Relaxed structures: amorphous Ba0.5Nb0.5O1.27N0.32 on 4H-SiC

The learned potential PET-MAD made the insulator by melting and quenching. DFT then relaxed each cell, the stacks only partly.

A cell of the glass alone (Ba18N12Nb18O45), relaxed in r2SCAN:
93
Lattice="12.0025 0.0431 0.1013 0.0431 11.9648 -0.226 0.1013 -0.226 12.0746" pbc="T T T"
Nb 4.195 1.448 0.542
Ba 3.322 5.056 0.462
N 5.924 9.362 0.58
O 3.101 7.872 0.683
O 9.391 4.458 0.809
N 0.073 10.295 0.921
O 5.568 6.274 1.222
Nb 0.645 0.185 1.327
Nb 4.808 8.066 1.347
O 8.53 10.345 1.32
O 4.858 11.906 1.297
O 2.425 0.983 1.445
O 4.806 2.965 1.364
Ba 9.17 7.958 1.534
Nb 6.764 11.013 1.533
O 7.341 0.826 1.809
O 11.496 1.559 2.066
N 11.929 7.66 2.067
O 11.51 4.376 2.424
Nb 9.527 4.465 2.633
O 7.576 4.909 2.648
Nb 0.297 9.46 2.71
O 1.891 5.395 2.848
Ba 9.597 0.162 3.047
Nb 0.137 6.097 3.097
O 0.841 11.57 3.104
Nb 6.246 6.268 3.236
N 5.028 8.007 3.253
O 9.962 6.123 3.448
Ba 6.355 2.728 3.532
N 6.5 10.718 3.477
O 9.258 2.853 3.602
Ba 3.457 11.117 3.607
Ba 1.136 2.751 3.658
O 1.885 9.137 3.657
O 10.765 9.771 3.86
O 7.566 7.602 3.974
N 5.352 5.334 4.436
Nb 6.416 9.131 4.527
O 0.283 6.564 4.868
Ba 3.045 6.957 4.882
O 2.184 1.18 5.52
O 11.215 3.573 5.473
O 9.68 0.89 5.612
O 4.834 2.484 5.671
Nb 9.549 2.734 5.713
O 7.739 3.192 5.73
Ba 9.865 7.876 5.676
O 4.805 9.119 5.7
Ba 12.025 11.548 5.774
O 7.587 9.524 5.898
O 4.527 11.686 6.222
Ba 7.109 0.191 6.483
Nb 3.68 1.409 6.617
O 11.611 9.358 6.931
Ba 5.915 4.388 7.124
O 3.501 5.413 7.287
Nb 4.318 9.779 7.49
N 2.429 10.284 7.559
O 9.601 2.971 7.659
Ba 12.002 4.778 7.782
O 9.903 6.545 8.045
Nb 0.97 9.073 8.043
N 1.385 7.209 8.18
N 3.09 2.148 8.293
N 4.418 8.099 8.448
O 5.779 1.668 8.453
Nb 3.143 6.616 8.635
N 5.697 10.692 8.57
O 10.952 0.112 8.701
O 8.212 0.545 8.817
Nb 10.08 1.709 9.054
O 11.726 2.611 9.319
Ba 1.407 0.438 9.498
Nb 4.441 2.37 9.681
O 0.46 9.636 9.729
Nb 6.634 0.039 9.776
Nb 9.667 6.444 9.881
O 5.112 4.043 9.952
Ba 6.615 8.55 10.138
O 8.032 5.665 10.237
O 2.813 5.973 10.347
O 11.17 5.543 10.478
O 9.473 1.984 10.785
O 9.573 8.089 10.8
O 7.494 10.903 10.791
Ba 10.187 10.738 10.888
N 5.468 1.106 11.032
O 3.113 2.158 11.232
Ba 0.936 7.699 11.43
O 0.232 0.43 11.649
Ba 7.339 3.567 11.66
Ba 11.582 3.122 11.881

A cell of the glass alone (Ba18N12Nb18O45), relaxed in r2SCAN:
93
Lattice="12.6379 -0.2448 0.2106 -0.2448 12.1921 0.1358 0.2106 0.1358 12.1528" pbc="T T T"
Nb 6.895 9.111 0.848
O 0.635 9.083 0.866
O 2.087 6.4 1.014
Ba 11.652 0.595 1.051
O 5.33 8.315 1.422
O 8.833 3.641 1.627
Ba 2.964 9.622 1.728
O 12.063 3.211 2.05
Nb 6.956 4.581 2.114
Ba 10.168 8.043 2.097
N 1.279 1.434 2.178
O 12.025 6.196 2.289
O 5.299 5.446 2.396
O 7.751 9.376 2.479
N 3.913 0.133 2.626
Nb 1.179 6.48 2.607
O 11.188 10.542 2.653
O 7.978 5.955 2.843
Nb 0.648 3.145 3.199
N 6.551 3.171 3.353
Nb 2.266 0.631 3.542
N 1.637 4.784 3.469
O 1.874 7.891 3.601
Ba 6.04 7.487 3.83
Ba 10.117 4.486 3.873
O 1.005 11.217 4.025
O 4.75 9.788 4.093
Nb 4.782 11.643 4.192
N 6.788 0.171 4.349
Nb 11.711 10.358 4.42
Ba 4.205 3.998 4.478
O 2.219 2.206 4.583
O 10.598 8.773 4.637
Nb 7.137 2.048 4.767
O 12.135 2.9 4.865
Ba 8.326 10.471 4.866
O 8.881 2.461 5.163
O 10.669 11.604 5.22
O 11.729 6.225 5.329
Ba 2.411 9.448 5.64
O 3.578 11.968 5.565
O -0.051 9.651 5.807
O 8.576 5.512 5.936
O 5.951 2.562 6.135
O 7.284 8.364 6.056
Ba 0.83 4.872 6.236
Nb 11.677 7.737 6.37
O 4.344 5.719 6.722
Ba 10.867 1.358 6.814
Nb 8.456 7.092 6.843
N 0.5 7.357 7.393
N 10.118 7.807 7.473
Ba 4.452 0.889 7.839
Ba 7.745 3.694 7.799
O 8.7 1.455 7.963
O 2.987 8.785 8.011
N 2.793 3.49 8.059
Ba 5.441 8.305 8.202
O 12.486 2.985 8.262
Nb 3.873 5.028 8.379
O 7.669 6.678 8.449
N 1.673 0.737 8.762
Nb 1.525 7.986 8.823
O 5.382 10.95 8.939
Nb 1.318 2.616 8.981
O 11.09 11.822 9.063
O 2.864 6.354 9.292
N 0.63 9.752 9.279
N 5.425 4.552 9.429
Nb 0.121 11.606 9.432
Ba 8.727 0.419 10.024
Ba 9.635 7.216 10.192
O 5.406 1.625 10.313
O 7.871 2.958 10.5
O 0.722 7.556 10.648
O 5.288 8.663 10.729
O 1.225 2.95 10.812
Nb 5.874 3.333 10.847
Nb 5.174 10.542 10.777
O 10.202 4.911 11.265
O 0.006 11.43 11.324
Nb 0.148 9.301 11.363
N 3.636 11.027 11.579
O 10.046 1.982 11.814
Ba 0.196 5.163 11.847
O 11.011 8.729 11.76
Nb 9.111 3.569 11.916
O 6.818 10.838 11.946
Ba 3.233 1.336 12.07
O 4.551 3.59 12.099
Ba 4.604 6.353 12.068
O 8.177 8.05 12.174
O 7.081 4.48 12.292

A cell of the glass alone (Ba18N12Nb18O45), relaxed in r2SCAN:
93
Lattice="12.2078 -0.0194 -0.6467 -0.0194 12.0029 0.3119 -0.6467 0.3119 12.7199" pbc="T T T"
O 11.973 1.306 0.093
Nb 1.256 4.919 0.115
O 10.341 7.318 0.207
N 11.707 4.849 0.314
N 3.983 0.988 0.398
O 9.404 0.211 0.594
Ba 6.735 0.386 0.557
Ba 0.745 8.906 0.625
Nb 9.974 5.547 0.736
Nb 3.483 2.801 0.997
O 4.996 3.893 0.991
Nb 11.12 0.065 1.198
O 1.663 11.308 1.191
O 11.42 10.236 1.627
O 2.267 4.416 1.767
Ba 3.753 6.279 2.16
O 8.758 6.388 2.232
Ba 9.42 8.83 2.244
Nb 3.04 12.044 2.156
O 10.044 4.283 2.419
N 2.84 1.853 2.61
O 11.175 0.847 2.888
O 2.292 8.428 2.94
O 4.145 10.639 2.894
Ba 0.374 3.148 2.96
O 7.366 0.598 3.082
O 7.331 9.674 3.516
Nb 9.476 5.56 3.856
Nb 2.819 9.701 4.135
O 1.999 11.42 4.099
Ba 9.197 2.058 4.161
O 10.186 7.201 4.377
Nb 7.343 11.189 4.606
O 7.918 5.201 4.717
O 4.427 5.741 4.777
O 10.765 4.365 4.966
Ba 6.442 7.672 5.076
Ba 3.416 1.369 5.226
N 1.349 5.084 5.243
O 4.197 9.077 5.32
O 9.027 11.498 5.306
O 5.721 11.99 5.483
O 0.865 2.18 5.646
O 1.636 9.293 5.74
Nb 3.09 5.403 6.03
Ba -0.085 11.697 6.044
Nb 0.294 3.845 6.252
O 7.008 9.886 6.349
O 8.058 2.401 6.523
O 10.681 1.65 6.647
Ba 6.375 4.21 6.677
Ba -0.027 7.383 6.679
N 3.607 3.782 6.938
Nb 3.073 8.862 7.139
Nb 5.478 10.887 7.104
O 3.537 11.186 7.108
N 2.859 6.964 7.165
O 6.465 6.595 7.479
O 11.429 10.267 7.461
Nb 9.399 2.324 7.759
N 0.6 4.414 8.057
N 4.824 9.103 8.133
Ba 8.829 10.663 8.193
N 9.738 4.19 8.304
N 6.216 11.839 8.476
O 1.904 9.211 8.57
Nb 3.576 3.061 8.792
Nb 11.569 4.041 8.839
Nb 6.053 7.767 8.853
N 5.452 2.678 9.008
O 2.601 1.531 9.143
O 8.525 1.258 9.166
O -0.192 7.644 9.349
O 11.356 2.28 9.38
O 7.686 8.475 9.357
Nb -0.068 9.509 9.639
Nb 6.503 1.232 9.72
Ba 3.483 11.101 9.843
Ba 2.275 6.633 9.96
O 3.359 4.344 10.076
O 10.621 9.542 10.076
O 5.211 6.879 10.231
Ba 9.755 7.099 10.229
O -0.276 5.181 10.941
O 1.081 10.39 10.881
O 5.552 12.057 11.109
O 7.013 2.232 11.327
Ba 0.976 1.052 11.391
Ba 5.682 4.522 11.404
Ba 9.467 2.762 11.463
O 8.303 5.18 12.066
O 1.562 3.491 12.281
N 1.428 6.852 12.659

A cell of the glass alone (Ba18N12Nb18O45), relaxed in r2SCAN:
93
Lattice="12.6197 0.0979 -0.7089 0.0979 11.9045 -0.136 -0.7089 -0.136 11.6762" pbc="T T T"
O 12.009 10.393 -0.56
N 6.578 10.718 -0.371
O 9.348 0.715 -0.295
O 3.222 9.264 -0.107
Nb 4.69 10.707 -0.092
O 4.054 0.551 -0.018
O 9.758 5.572 0.135
Ba 6.994 5.806 0.257
Nb 1.339 9.843 0.312
O 9.318 10.307 0.346
Nb 10.886 11.485 0.535
Ba 12.304 6.449 0.598
O 11.759 1.242 0.703
Nb 3.273 4.773 0.877
Ba 9.898 3.161 0.975
O 1.81 11.433 1.049
O 4.714 5.724 1.631
O 1.102 8.559 1.583
N 2.735 3.189 1.788
O 4.808 10.358 1.766
N 7.598 7.677 1.925
O 2.067 5.746 2.088
O 7.353 3.643 2.211
Ba 7.485 10.397 2.203
O 6.445 0.975 2.266
O 11.09 11.144 2.316
Ba 3.541 8.098 2.429
N 10.594 6.551 2.832
Ba 3.717 0.802 2.875
Nb 8.813 7.357 3.197
Nb 6.978 2.279 3.44
O 10.375 2.673 3.486
Nb 1.997 4.06 3.495
N 0.116 4.385 3.669
Ba -0.069 1.095 4.021
O 9.119 9.108 3.971
Ba 5.668 5.28 4.109
Nb 11.628 5.605 4.09
O 5.382 2.567 4.287
O 2.136 2.392 4.42
O 1.763 10.685 4.375
Ba 11.829 9.665 4.513
O 8.2 1.356 4.648
O 3.112 5.022 4.652
O 7.854 6.651 4.661
O 3.763 8.713 5.013
Nb 9.544 2.847 5.119
N 8.002 3.976 5.154
O 10.652 4.698 5.478
O -0.015 6.802 5.707
Nb 2.932 10.234 5.697
Nb 8.616 8.976 5.924
O 4.028 11.74 5.995
O 6.939 9.701 6.337
O -0.22 -0.053 6.415
Nb 8.112 5.525 6.403
Ba 2.428 6.78 6.377
N 9.915 10.05 6.499
N 10.455 2.205 6.736
Ba 6.421 0.317 6.78
Ba 3.042 2.423 6.852
N 6.357 5.672 6.893
O 8.938 7.342 6.956
Nb 11.88 1.003 7.207
N 2.008 9.45 7.254
Ba 11.848 4.557 7.905
O 8.563 4.51 8.033
N 5.498 2.898 8.083
O 2.173 4.63 8.116
Ba 6.068 8.076 8.442
O 0.632 2.058 8.466
Nb 6.316 4.413 8.598
O 11.333 0.327 8.848
Ba 10.504 9.026 8.821
Ba 8.995 1.901 9.021
N 2.773 7.251 9.064
Nb 2.257 9.087 9.124
O 6.901 0.356 9.343
O 8 9.604 9.303
O 4.906 5.533 9.434
O 3.793 10.08 9.525
Nb 2.931 5.392 9.598
O 10.615 6.472 9.599
O 7.574 6.406 9.663
O 10.365 3.753 10.039
Nb 9.146 5.382 9.968
O 0.522 9.409 9.985
O 7.263 3.743 10.239
Nb 7.539 10.927 10.47
Ba 5.402 1.91 10.979
O 3.574 3.95 10.982
O 1.521 5.402 10.966
Ba 0.389 1.476 11.355

A cell of the glass alone (Ba18N12Nb18O45), relaxed in r2SCAN:
93
Lattice="12.4856 -0.234 0.1787 -0.234 11.914 0.0509 0.1787 0.0509 12.2862" pbc="T T T"
O 8.528 2.494 0.202
Nb 5.392 8.66 0.174
N 11.219 3.737 0.409
O 11.769 6.939 0.482
Ba 6.696 5.15 0.651
O 1.552 0.705 0.844
Ba 6.438 0.932 0.795
O 10.715 9.893 0.793
O 6.992 8.222 0.879
Ba 2.251 7.109 0.98
O 3.807 4.484 1.263
Nb 9.78 2.965 1.445
O 4.087 8.979 1.404
O 10.327 1.217 2.123
O 6.031 3.085 2.336
Ba 8.51 9.894 2.254
O 4.033 1.271 2.514
Nb 2.085 0.838 2.57
Nb 4.197 3.32 2.604
O 2.095 2.861 2.674
O 9.007 4.057 2.684
O 6.035 6.319 2.902
O 6.887 11.746 2.922
O 2.313 11.063 3.221
O 2.852 6.63 3.597
Nb 11.075 0.613 3.813
O 0.464 0.884 3.751
Nb 4.702 6.651 4.101
Ba 4.78 11.082 4.15
O 4.082 4.288 4.219
O 0.013 6.839 4.242
O 8.713 8.412 4.346
Ba 7.721 1.794 4.5
Ba 1.368 4.568 4.456
N 10.016 10.968 4.478
O 4.686 8.439 4.596
Ba 1.821 8.926 4.555
Ba 8.169 5.877 4.668
O 10.5 1.948 4.89
Nb 9.855 9.283 5.533
O 5.528 6.133 5.735
O 11.719 8.982 5.692
N 5.416 1.254 6.118
Nb 11.819 6.77 6.119
O 7.855 3.83 6.414
O 9.957 7.097 6.397
O 3.297 10.19 6.439
O 12.004 4.979 6.622
Ba 4.71 3.954 6.717
N 8.12 0.727 7.001
O 1.873 3.397 6.96
O 0.65 7.676 7.107
Ba 11.521 2.504 7.163
Ba 5.13 8.2 7.299
N 9.192 9.716 7.285
O 1.896 0.414 7.45
Nb 6.284 0.84 7.643
Ba -0.031 10.188 8.007
Nb 3.28 11.266 7.957
Nb 9.008 11.458 8.06
O 10.973 0.19 8.348
Nb 8.017 3.635 8.259
Nb 2.171 2.161 8.395
N 5.365 10.918 8.365
Ba 1.176 5.627 8.621
O 3.872 6.353 8.612
N 6.438 2.543 8.847
N 3.966 1.148 8.937
O 9.65 2.967 8.862
O 7.792 5.306 8.878
Ba 9.245 7.404 9.169
O 2.486 10.229 9.206
O 3.393 3.686 9.302
O 6.844 8.542 9.449
N 0.804 2.287 9.577
Nb 6.553 10.317 9.817
N 8.177 11.347 9.804
Nb 4.82 2.57 10.028
O 11.402 5.618 10.107
O 11.414 8.9 10.349
Nb 4.068 5.761 10.38
Ba 10.672 1.431 10.674
O 5.333 4.339 10.873
N 2.403 5.682 11.076
N 5.681 10.424 11.539
O 4.836 7.163 11.556
Ba 3.011 11.227 11.606
O 4.531 1.745 11.656
Nb 11.014 5.539 11.872
O 9.26 5.918 11.944
Ba 1.813 3.275 12.144
Nb 11.945 8.838 12.119
O 1.237 9.43 12.177

A periodic stack with two interfaces, and hydrogen caps where the channel is cut (Ba17C120H24N13Nb17O52Si120), relaxed in r2SCAN:
363
Lattice="9.2284 5.328 0 -9.2284 5.328 0 0 0 49.6992" pbc="T T T"
Si -6.15 5.337 0.009
Si -3.038 5.336 0.033
Si -4.63 7.971 0.016
Si -1.606 8.02 0.034
Si 1.537 7.99 0.39
C -0.022 1.742 0.586
C 3.055 1.769 0.601
C -4.608 4.43 0.606
C 1.525 4.426 0.582
C 4.61 4.428 0.633
C -7.685 4.45 0.624
C -1.504 4.466 0.595
C 7.669 4.453 0.63
C -0.03 7.13 0.616
C 3.076 7.083 0.639
C 6.139 7.108 0.617
C -3.093 7.092 0.664
Si -3.074 1.776 2.498
Si -0.009 1.769 2.469
Si 3.073 1.777 2.495
Si -4.606 4.437 2.507
Si -1.524 4.44 2.484
Si 1.531 4.427 2.474
Si 4.613 4.432 2.507
Si 7.681 4.451 2.504
Si -3.081 7.103 2.527
Si -0.013 7.103 2.546
Si -7.691 4.452 2.55
Si 3.084 7.094 2.557
C -1.538 0.888 3.142
C 1.538 0.888 3.142
C -6.152 3.552 3.142
C -3.076 3.552 3.142
C 0 3.552 3.142
C 3.076 3.552 3.142
C 6.152 3.552 3.142
C -4.614 6.216 3.142
C -1.538 6.216 3.142
C 1.538 6.216 3.142
C 4.614 6.216 3.142
C 0 8.88 3.142
Si -1.538 0.888 5.036
Si 1.538 0.888 5.036
Si -6.152 3.552 5.036
Si -3.076 3.552 5.036
Si 0 3.552 5.036
Si 3.076 3.552 5.036
Si 6.152 3.552 5.036
Si -4.614 6.216 5.036
Si -1.538 6.216 5.036
Si 1.538 6.216 5.036
Si 4.614 6.216 5.036
Si 0 8.88 5.036
C -3.076 1.776 5.666
C 0 1.776 5.666
C 3.076 1.776 5.666
C -7.69 4.44 5.666
C -4.614 4.44 5.666
C -1.538 4.44 5.666
C 1.538 4.44 5.666
C 4.614 4.44 5.666
C 7.69 4.44 5.666
C -3.076 7.104 5.666
C 0 7.104 5.666
C 3.076 7.104 5.666
Si -3.076 1.776 7.554
Si 0 1.776 7.554
Si 3.076 1.776 7.554
Si -7.69 4.44 7.554
Si -4.614 4.44 7.554
Si -1.538 4.44 7.554
Si 1.538 4.44 7.554
Si 4.614 4.44 7.554
Si 7.69 4.44 7.554
Si -3.076 7.104 7.554
Si 0 7.104 7.554
Si 3.076 7.104 7.554
C 0 0 8.178
C -4.614 2.664 8.178
C -1.538 2.664 8.178
C 1.538 2.664 8.178
C 4.614 2.664 8.178
C -6.152 5.328 8.178
C -3.076 5.328 8.178
C 0 5.328 8.178
C 3.076 5.328 8.178
C 6.152 5.328 8.178
C -1.538 7.992 8.178
C 1.538 7.992 8.178
Si 0 0 10.071
Si -4.614 2.664 10.071
Si -1.538 2.664 10.071
Si 1.538 2.664 10.071
Si 4.614 2.664 10.071
Si -6.152 5.328 10.071
Si -3.076 5.328 10.071
Si 0 5.328 10.071
Si 3.076 5.328 10.071
Si 6.152 5.328 10.071
Si -1.538 7.992 10.071
Si 1.538 7.992 10.071
C -3.076 1.776 10.702
C 0 1.776 10.702
C 3.076 1.776 10.702
C -7.69 4.44 10.702
C -4.614 4.44 10.702
C -1.538 4.44 10.702
C 1.538 4.44 10.702
C 4.614 4.44 10.702
C 7.69 4.44 10.702
C -3.076 7.104 10.702
C 0 7.104 10.702
C 3.076 7.104 10.702
H -3.076 1.776 11.772
H 0 1.776 11.772
H 3.076 1.776 11.772
H -7.69 4.44 11.772
H -4.614 4.44 11.772
H -1.538 4.44 11.772
H 1.538 4.44 11.772
H 4.614 4.44 11.772
H 7.69 4.44 11.772
H -3.076 7.104 11.772
H 0 7.104 11.772
H 3.076 7.104 11.772
H -3.076 1.776 15.632
H 0 1.776 15.632
H 3.076 1.776 15.632
H -7.69 4.44 15.632
H -4.614 4.44 15.632
H -1.538 4.44 15.632
H 1.538 4.44 15.632
H 4.614 4.44 15.632
H 7.69 4.44 15.632
H -3.076 7.104 15.632
H 0 7.104 15.632
H 3.076 7.104 15.632
C -3.076 1.776 16.702
C 0 1.776 16.702
C 3.076 1.776 16.702
C -7.69 4.44 16.702
C -4.614 4.44 16.702
C -1.538 4.44 16.702
C 1.538 4.44 16.702
C 4.614 4.44 16.702
C 7.69 4.44 16.702
C -3.076 7.104 16.702
C 0 7.104 16.702
C 3.076 7.104 16.702
Si 0 0 17.333
Si -4.614 2.664 17.333
Si -1.538 2.664 17.333
Si 1.538 2.664 17.333
Si 4.614 2.664 17.333
Si -6.152 5.328 17.333
Si -3.076 5.328 17.333
Si 0 5.328 17.333
Si 3.076 5.328 17.333
Si 6.152 5.328 17.333
Si -1.538 7.992 17.333
Si 1.538 7.992 17.333
C 0 0 19.227
C -4.614 2.664 19.227
C -1.538 2.664 19.227
C 1.538 2.664 19.227
C 4.614 2.664 19.227
C -6.152 5.328 19.227
C -3.076 5.328 19.227
C 0 5.328 19.227
C 3.076 5.328 19.227
C 6.152 5.328 19.227
C -1.538 7.992 19.227
C 1.538 7.992 19.227
Si -3.076 1.776 19.85
Si 0 1.776 19.85
Si 3.076 1.776 19.85
Si -7.69 4.44 19.85
Si -4.614 4.44 19.85
Si -1.538 4.44 19.85
Si 1.538 4.44 19.85
Si 4.614 4.44 19.85
Si 7.69 4.44 19.85
Si -3.076 7.104 19.85
Si 0 7.104 19.85
Si 3.076 7.104 19.85
C -3.076 1.776 21.738
C 0 1.776 21.738
C 3.076 1.776 21.738
C -7.69 4.44 21.738
C -4.614 4.44 21.738
C -1.538 4.44 21.738
C 1.538 4.44 21.738
C 4.614 4.44 21.738
C 7.69 4.44 21.738
C -3.076 7.104 21.738
C 0 7.104 21.738
C 3.076 7.104 21.738
Si -1.538 0.888 22.369
Si 1.538 0.888 22.369
Si -6.152 3.552 22.369
Si -3.076 3.552 22.369
Si 0 3.552 22.369
Si 3.076 3.552 22.369
Si 6.152 3.552 22.369
Si -4.614 6.216 22.369
Si -1.538 6.216 22.369
Si 1.538 6.216 22.369
Si 4.614 6.216 22.369
Si 0 8.88 22.369
C -1.538 0.888 24.262
C 1.538 0.888 24.262
C -6.152 3.552 24.262
C -3.076 3.552 24.262
C 0 3.552 24.262
C 3.076 3.552 24.262
C 6.152 3.552 24.262
C -4.614 6.216 24.262
C -1.538 6.216 24.262
C 1.538 6.216 24.262
C 4.614 6.216 24.262
C 0 8.88 24.262
Si -3.072 1.776 24.912
Si 0 1.773 24.875
Si -4.616 4.439 24.919
Si -1.539 4.435 24.872
Si 1.541 4.439 24.877
Si 4.611 4.439 24.886
Si -6.15 7.103 24.9
Si -3.076 7.107 24.893
Si 0 7.107 24.881
Si 3.083 7.106 24.898
Si -1.537 9.765 24.885
Si 1.541 9.763 24.915
C 0.008 1.775 26.74
C -3.057 1.775 26.826
C 3.079 1.779 26.809
C -4.605 4.442 26.831
C -1.538 4.429 26.751
C 1.547 4.438 26.771
C 4.608 4.442 26.774
C -3.067 7.111 26.784
C 0.008 7.105 26.772
C 3.097 7.106 26.778
C -1.537 9.762 26.754
C 1.539 9.752 26.825
Si -0.006 5.32 27.308
Si -1.499 2.659 27.394
Si 1.514 2.658 27.351
Si 4.631 2.678 27.421
Si -3.057 5.331 27.386
Si 3.09 5.343 27.4
Si 6.158 5.309 27.364
Si 9.208 5.337 27.426
Si -1.519 8.005 27.405
Si 1.563 7.964 27.405
Si -4.605 2.662 27.505
Si -6.153 5.312 27.47
O -0.129 0.09 29.006
O -1.328 2.725 29.04
O 1.484 2.662 29.042
O 6.105 5.129 29.008
O -2.839 5.392 29.022
N -0.009 5.326 29.077
O 2.974 5.386 29.052
O 1.541 7.745 29.064
O 4.634 7.954 29.101
N 4.62 2.736 29.187
N -6.22 5.436 29.197
N -1.528 8.014 29.16
Nb 3.083 1.783 29.934
Nb 1.422 6.017 30.07
Nb -2.909 8.845 30.136
Nb -1.63 6.028 30.362
Nb -0.091 3.301 30.507
Ba 6.114 7.096 30.741
Ba 0.774 9.626 30.799
O 1.479 4.302 31.172
N -1.499 4.378 31.33
O -2.887 7.129 31.294
N 0.223 6.817 31.441
O -0.077 1.824 31.563
O 6.851 4.591 31.561
O -6.087 6.829 31.752
Ba -4.039 5.585 32.954
Nb -0.073 6.856 33.447
Ba 2.38 3.42 33.606
Ba 8.157 5.856 33.773
O -1.743 6.347 34.043
O 0.259 8.579 33.974
O 1.006 5.716 34.416
O -4.653 7.471 34.364
O -2.654 2.204 34.562
O 6.877 4.212 35.369
N 0.818 2.511 35.465
Ba -1.342 4.086 35.47
Nb 5.395 3.15 35.698
O 4.083 4.426 36.035
O -7.337 5.124 36.538
Ba 5.827 6.484 36.745
Ba -0.167 8.782 36.72
Nb 0.947 1.358 36.914
O -3.381 7.459 37.142
O -0.779 0.651 37.26
O -3.036 3.729 37.427
Ba 1.945 4.746 37.47
Ba -5.02 5.689 38.112
O 2.002 2.18 38.301
N -0.426 4.219 38.823
O 0.906 7.629 38.879
Nb -2.18 3.824 39.094
O 3.856 5.432 39.119
O -5.537 3.476 39.3
O -2.896 5.322 39.9
Nb 2.161 8.297 40.102
O -2.194 2.083 40.151
Ba 0.916 2.407 40.651
Ba -0.733 6.414 40.754
Nb 3.665 5.395 40.926
N 1.419 9.806 41.156
O 2.958 3.778 41.434
N 2.487 6.864 41.384
Nb -2.498 1.536 41.905
N 5.396 5.605 41.942
O -0.596 4.108 42.056
O -1.184 8.614 42.159
O -0.798 0.888 42.575
Nb 0.153 9.787 42.561
O -3.128 3.037 42.876
O -2.208 6.091 43.377
Nb -1.732 4.342 43.477
Ba -3.437 8.476 43.516
Ba 3.532 8.207 43.761
O 1.004 9.328 44.113
O -0.803 3.827 44.937
O 5.544 6.943 45.388
O -4.639 4.574 45.467
O -2.064 8.918 45.562
O 2.759 6.759 45.718
O 4.515 4.354 45.869
Ba -1.058 1.309 46.311
Ba 1.491 4.287 46.36
Nb 4.352 6.293 46.596
Ba 0.279 8.102 46.587
Nb 5.961 3.677 47.042
Nb -4.56 4.434 47.25
N 6.082 5.324 47.925
N 4.518 7.953 47.928
O 1.457 2.561 48.002
O -6.098 5.229 48.046
O 0.158 5.667 48.002
O 0.046 10.351 48.018
O -1.629 2.752 48.051
O -3.124 5.347 48.068
O 3.17 5.416 48.088
O -4.524 7.939 48.077
O -1.789 8.067 48.11
Si 1.494 2.629 49.592
Si -1.541 2.681 49.631
Si 0.031 5.361 49.577
Si -0.025 10.62 49.603
Si 3.068 5.287 49.693
Si 6.136 5.344 49.684
Si 4.615 7.965 49.68
